Relaxed structures: P63/mmc AlTi4N3(0001) on Fm-3m Cu(110)

5 cells of AlTi4N3(0001) on 4 of Cu(110), with [1-100] along [1-10]; the film is strained by −2.1% and −4.1% in the plane and +2.1% along its normal. The learned potential PET-MAD placed the film on the substrate, for up to three pairs of terminations. DFT then relaxed up to 6 Å on each side of the interface, with the rest of the substrate held and the rest of the film rigid, and the same atoms of each slab alone.

The interface (5 Al, 40 Cu, 15 N and 20 Ti atoms), relaxed in r2SCAN+rVV10:
80
Lattice="-5.0479 0 0 -2.5239 -7.1388 0 0 0 35.84" pbc="T T F"
Cu -6.306 -5.356 6.568
Cu -3.782 -5.356 6.568
Cu -3.782 -1.787 6.568
Cu -1.258 -1.787 6.568
Cu -5.044 -3.571 7.703
Cu -2.52 -3.571 7.703
Cu -5.044 -0.002 7.703
Cu -2.52 -0.002 7.703
Cu -6.305 -5.354 9.001
Cu -3.781 -5.354 9.001
Cu -3.781 -1.784 9.001
Cu -1.257 -1.784 9.001
Cu -5.046 -3.57 10.236
Cu -2.523 -3.57 10.236
Cu -5.046 0 10.236
Cu -2.523 0 10.236
Cu -6.31 -5.354 11.474
Cu -3.786 -5.354 11.474
Cu -3.786 -1.785 11.474
Cu -1.262 -1.785 11.474
Cu -5.05 -7.136 12.743
Cu -5.05 -3.57 12.743
Cu -2.526 -3.572 12.744
Cu -0.001 0.001 12.743
Cu -6.316 -5.353 14.031
Cu -3.79 -5.356 13.995
Cu -3.791 -1.777 14.005
Cu -1.267 -1.792 14.011
Cu -5.049 -7.137 15.238
Cu -2.537 -7.137 15.246
Cu -5.045 -3.574 15.24
Cu -2.539 -3.569 15.243
Cu -3.797 -5.359 16.537
Cu -3.796 -1.756 16.546
Cu -6.318 -5.347 16.597
Cu -1.271 -1.816 16.557
Cu -2.552 -7.138 17.704
Cu -5.036 -3.558 17.694
Cu -2.563 -3.566 17.706
Cu -2.519 -0.014 17.694
Ti -3.811 -5.28 19.622
Ti -3.797 -2.396 19.698
Ti -1.262 -1.011 19.724
Ti -6.307 -6.682 19.802
Ti -6.307 -3.849 19.815
N -4.61 -6.706 20.909
N -2.124 -5.271 20.912
N -4.606 -3.843 20.903
N -2.113 -2.423 20.915
N -4.627 -0.981 20.911
Ti -2.959 -6.697 22.127
Ti -5.462 -5.274 22.142
Ti -2.962 -3.849 22.126
Ti -5.47 -2.413 22.139
Ti -2.95 -0.996 22.134
N -6.32 -6.702 23.418
N -3.798 -5.275 23.419
N -6.32 -3.848 23.418
N -3.798 -2.418 23.418
N -1.273 -0.993 23.418
Ti -4.639 -6.707 24.688
Ti -2.115 -5.279 24.688
Ti -4.639 -3.851 24.688
Ti -2.115 -2.423 24.688
Ti -4.639 -0.996 24.688
N -2.961 -6.707 25.912
N -5.485 -5.279 25.912
N -2.961 -3.852 25.912
N -5.485 -2.424 25.912
N -2.961 -0.996 25.912
Ti -6.332 -6.707 27.099
Ti -3.808 -5.279 27.099
Ti -6.332 -3.852 27.099
Ti -3.809 -2.424 27.099
Ti -1.285 -0.996 27.099
Al -4.661 -6.706 29.349
Al -2.137 -5.278 29.349
Al -4.661 -3.85 29.349
Al -2.137 -2.422 29.349
Al -4.661 -0.995 29.349

The strained slab of P63/mmc AlTi4N3(0001) alone (5 Al, 15 N and 20 Ti atoms), relaxed in r2SCAN+rVV10:
40
Lattice="-5.0479 0 0 -2.5239 -7.1388 0 0 0 23.04" pbc="T T F"
Ti -6.311 -6.697 6.738
Ti -3.787 -5.269 6.738
Ti -6.311 -3.842 6.738
Ti -3.787 -2.414 6.738
Ti -1.263 -0.986 6.738
N -4.635 -6.696 7.894
N -2.112 -5.268 7.894
N -4.635 -3.841 7.894
N -2.111 -2.413 7.894
N -4.635 -0.985 7.894
Ti -2.962 -6.697 9.12
Ti -5.486 -5.269 9.12
Ti -2.962 -3.842 9.12
Ti -5.486 -2.414 9.12
Ti -2.962 -0.986 9.12
N -6.33 -6.697 10.409
N -3.806 -5.269 10.409
N -6.33 -3.841 10.409
N -3.806 -2.413 10.409
N -1.282 -0.986 10.409
Ti -4.65 -6.701 11.676
Ti -2.126 -5.273 11.676
Ti -4.65 -3.845 11.676
Ti -2.126 -2.417 11.676
Ti -4.65 -0.99 11.676
N -2.972 -6.701 12.9
N -5.496 -5.273 12.9
N -2.972 -3.846 12.9
N -5.496 -2.418 12.9
N -2.972 -0.99 12.9
Ti -6.343 -6.701 14.088
Ti -3.819 -5.273 14.088
Ti -6.343 -3.846 14.088
Ti -3.819 -2.418 14.088
Ti -1.296 -0.99 14.088
Al -4.672 -6.7 16.337
Al -2.148 -5.272 16.337
Al -4.672 -3.844 16.337
Al -2.148 -2.416 16.337
Al -4.672 -0.989 16.337

The interface (5 Al, 40 Cu, 15 N and 20 Ti atoms), relaxed in r2SCAN+rVV10:
80
Lattice="-5.0479 0 0 -2.5239 -7.1388 0 0 0 35.84" pbc="T T F"
Cu -6.306 -5.356 6.636
Cu -3.782 -5.356 6.636
Cu -3.782 -1.787 6.636
Cu -1.258 -1.787 6.636
Cu -5.044 -3.571 7.771
Cu -2.52 -3.571 7.771
Cu -5.044 -0.002 7.771
Cu -2.52 -0.002 7.771
Cu -6.305 -5.354 9.069
Cu -3.781 -5.354 9.069
Cu -3.781 -1.784 9.069
Cu -1.257 -1.784 9.069
Cu -5.046 -3.57 10.304
Cu -2.523 -3.57 10.304
Cu -5.046 0 10.304
Cu -2.523 0 10.304
Cu -6.31 -5.354 11.542
Cu -3.786 -5.354 11.542
Cu -3.786 -1.785 11.542
Cu -1.262 -1.785 11.542
Cu -5.054 -7.137 12.804
Cu -5.049 -3.573 12.811
Cu -2.529 -3.568 12.809
Cu -5.047 -0.002 12.811
Cu -3.785 -5.363 14.074
Cu -6.322 -5.346 14.08
Cu -3.794 -1.789 14.078
Cu -1.265 -1.784 14.074
Cu -5.06 -7.137 15.285
Cu -5.051 -3.578 15.315
Cu -2.531 -3.562 15.315
Cu -0.003 -0.006 15.33
Cu -6.316 -5.36 16.62
Cu -3.803 -5.342 16.595
Cu -3.791 -1.787 16.628
Cu -1.278 -1.799 16.593
Cu -2.495 0 17.73
Cu -2.551 -3.637 17.806
Cu -5.083 -3.509 17.814
Cu -0.034 -0.003 17.824
Al -3.776 -5.659 19.491
Al -1.249 -1.551 19.461
Al -6.272 -4.398 19.724
Al -3.736 -2.831 19.743
Al -3.667 -0.046 19.783
Ti -5.366 -5.737 21.904
Ti -2.861 -4.331 21.909
Ti -5.387 -2.876 21.904
Ti -2.841 -1.468 21.907
Ti -0.342 -0.035 21.871
N -7.056 -5.756 23.076
N -4.534 -4.31 23.086
N -2.01 -2.901 23.085
N -4.532 -1.456 23.076
N -2.004 -0.036 23.081
Ti -3.682 -5.748 24.304
Ti -6.207 -4.317 24.306
Ti -3.682 -2.89 24.305
Ti -1.158 -1.46 24.305
Ti -3.686 -0.034 24.299
N -5.364 -5.746 25.584
N -2.84 -4.318 25.584
N -5.364 -2.89 25.584
N -2.84 -1.463 25.584
N -0.316 -0.035 25.584
Ti -7.043 -5.745 26.857
Ti -4.519 -4.317 26.857
Ti -1.996 -2.889 26.857
Ti -4.519 -1.461 26.857
Ti -1.996 -0.034 26.857
N -3.672 -5.746 28.109
N -6.196 -4.318 28.109
N -3.672 -2.891 28.109
N -1.148 -1.463 28.109
N -3.672 -0.035 28.109
Ti -5.353 -5.75 29.28
Ti -2.829 -4.322 29.28
Ti -5.353 -2.894 29.28
Ti -2.829 -1.466 29.28
Ti -0.305 -0.039 29.28

The strained slab of P63/mmc AlTi4N3(0001) alone (5 Al, 15 N and 20 Ti atoms), relaxed in r2SCAN+rVV10:
40
Lattice="-5.0479 0 0 -2.5239 -7.1388 0 0 0 23.04" pbc="T T F"
Al -3.71 -5.753 6.704
Al -6.234 -4.326 6.704
Al -3.71 -2.898 6.703
Al -1.187 -1.47 6.704
Al -3.711 -0.042 6.704
Ti -5.38 -5.753 8.955
Ti -2.856 -4.325 8.955
Ti -5.379 -2.897 8.955
Ti -2.856 -1.469 8.955
Ti -0.332 -0.042 8.955
N -7.058 -5.753 10.144
N -4.534 -4.325 10.145
N -2.01 -2.898 10.144
N -4.534 -1.47 10.145
N -2.01 -0.042 10.145
Ti -3.683 -5.755 11.368
Ti -6.207 -4.327 11.368
Ti -3.683 -2.899 11.368
Ti -1.159 -1.472 11.368
Ti -3.683 -0.044 11.368
N -5.363 -5.751 12.641
N -2.839 -4.324 12.641
N -5.363 -2.896 12.641
N -2.839 -1.468 12.641
N -0.315 -0.04 12.641
Ti -7.043 -5.75 13.914
Ti -4.519 -4.322 13.914
Ti -1.995 -2.895 13.914
Ti -4.519 -1.467 13.914
Ti -1.995 -0.039 13.914
N -3.672 -5.751 15.166
N -6.196 -4.324 15.166
N -3.672 -2.896 15.166
N -1.148 -1.468 15.166
N -3.672 -0.04 15.166
Ti -5.352 -5.755 16.337
Ti -2.828 -4.327 16.337
Ti -5.352 -2.9 16.337
Ti -2.828 -1.472 16.337
Ti -0.304 -0.044 16.337
